Relaxed structures: R-3c Al2O3(01-12) on I4/mmm Ba2ZnN2(110)

3 cells of Al2O3(01-12) on 2 of Ba2ZnN2(110), with [20-2-1] along [1-1-1]; the film is strained by +4.5% and −0.5% in the plane and −1.2% along its normal. The learned potential PET-MAD placed the film on the substrate, for up to three pairs of terminations. DFT then relaxed up to 6 Å on each side of the interface, with the rest of the substrate held and the rest of the film rigid, and the same atoms of each slab alone.

The strained slab of R-3c Al2O3(01-12) alone (60 Al and 90 O atoms), relaxed in r2SCAN+rVV10:
150
Lattice="2.9315 6.4571 0 -8.7945 6.4571 0 0 0 28.8" pbc="T T F"
O -2.136 3.872 6.523
O -0.019 5.678 6.53
O -6.859 7.83 6.53
O -4.091 8.177 6.523
O -1.974 9.982 6.53
O -6.045 12.482 6.523
Al 0.109 1.272 6.928
Al -3.436 2.6 6.928
Al 1.45 4.753 6.928
Al -1.846 5.577 6.928
Al -5.39 6.905 6.928
Al -3.8 9.881 6.928
O -1.784 1.609 7.429
O 0.451 3.136 7.416
O -6.389 5.288 7.416
O -3.739 5.913 7.429
O -1.503 7.44 7.416
O -5.693 10.218 7.429
Al -1.286 3.354 8.173
Al -4.727 4.482 8.179
Al 0.159 6.635 8.179
Al -3.24 7.659 8.173
Al -6.682 8.787 8.18
Al -5.195 11.964 8.173
O -3.364 3.29 8.638
O -1.277 5.162 8.637
O 1.521 5.442 8.638
O -8.117 7.314 8.637
O -5.319 7.595 8.638
O -3.231 9.467 8.637
O -1.083 2.674 9.889
O -5.117 5.092 9.891
O -3.037 6.978 9.889
O -0.232 7.245 9.891
O -7.072 9.397 9.891
O -4.991 11.283 9.889
Al 0.314 1.51 10.29
Al -3.116 2.598 10.292
Al 1.77 4.75 10.292
Al -1.641 5.815 10.29
Al -5.07 6.902 10.292
Al -3.595 10.12 10.29
O -2.644 4.377 10.98
O 0.023 4.966 10.984
O 2.242 6.529 10.98
O -6.817 7.118 10.985
O -4.598 8.682 10.98
O -1.931 9.271 10.984
Al -0.98 3.523 11.65
Al -4.394 4.596 11.65
Al 0.492 6.748 11.65
Al -2.935 7.828 11.65
Al -6.348 8.901 11.65
Al -4.889 12.133 11.65
O -2.391 2.108 12.012
O 0.423 2.356 12.012
O -4.345 6.413 12.012
O -1.532 6.661 12.012
O -6.299 10.717 12.012
O -3.486 10.966 12.012
O -4.174 3.904 13.344
O -1.362 4.153 13.344
O 0.712 6.057 13.344
O -8.203 6.306 13.344
O -6.128 8.209 13.344
O -3.317 8.458 13.344
Al 0.643 1.665 13.707
Al -2.769 2.739 13.705
Al 2.116 4.891 13.705
Al -1.311 5.97 13.707
Al -4.724 7.043 13.705
Al -3.265 10.275 13.707
O -1.104 1.882 14.396
O 1.11 3.452 14.392
O -5.73 5.604 14.392
O -3.059 6.187 14.396
O -0.844 7.757 14.392
O -5.013 10.492 14.396
Al -0.637 3.668 15.082
Al -4.064 4.748 15.082
Al -7.477 5.82 15.082
Al 0.822 6.9 15.082
Al -2.591 7.973 15.082
Al -6.018 9.052 15.082
O -2.661 3.581 15.443
O -0.588 5.485 15.443
O 2.225 5.733 15.443
O -7.429 7.637 15.443
O -4.615 7.886 15.443
O -2.543 9.79 15.443
O -0.417 2.976 16.776
O -4.446 5.378 16.776
O -2.371 7.281 16.776
O 0.44 7.53 16.776
O -6.4 9.683 16.776
O -4.326 11.586 16.776
Al -2.44 2.89 17.138
Al -0.967 6.115 17.136
Al -4.394 7.195 17.138
Al -7.807 8.268 17.136
Al -2.921 10.42 17.136
Al -6.349 11.499 17.138
O -0.019 0.372 17.823
O -4.188 3.107 17.828
O -1.973 4.676 17.823
O 0.698 5.259 17.828
O -6.142 7.411 17.828
O -3.928 8.981 17.823
Al -0.311 3.822 18.51
Al -3.721 4.888 18.507
Al -7.151 5.975 18.51
Al 1.165 7.04 18.507
Al -2.265 8.127 18.51
Al -5.676 9.192 18.507
O -1.717 2.392 18.902
O 1.087 2.662 18.903
O -5.753 4.814 18.903
O -3.672 6.697 18.902
O -0.867 6.966 18.903
O -5.626 11.001 18.902
O -3.473 4.194 20.16
O -0.677 4.477 20.161
O 1.413 6.347 20.16
O -7.517 6.629 20.161
O -5.427 8.499 20.16
O -2.631 8.782 20.161
Al -2.11 3.002 20.617
Al -5.552 4.133 20.625
Al -0.666 6.286 20.625
Al -4.064 7.307 20.617
Al -7.506 8.438 20.625
Al -6.018 11.612 20.617
O -0.444 2.2 21.388
O -5.05 5.878 21.373
O -2.398 6.505 21.388
O -0.164 8.031 21.373
O -7.004 10.183 21.373
O -4.353 10.81 21.388
Al -0.103 4.064 21.871
Al -3.397 4.887 21.869
Al -6.943 6.217 21.871
Al 1.488 7.039 21.869
Al -2.057 8.369 21.871
Al -5.352 9.191 21.869
O -4.698 3.617 22.278
O -1.929 3.962 22.269
O 0.188 5.769 22.278
O -6.652 7.922 22.278
O -3.883 8.267 22.269
O -5.837 12.572 22.269
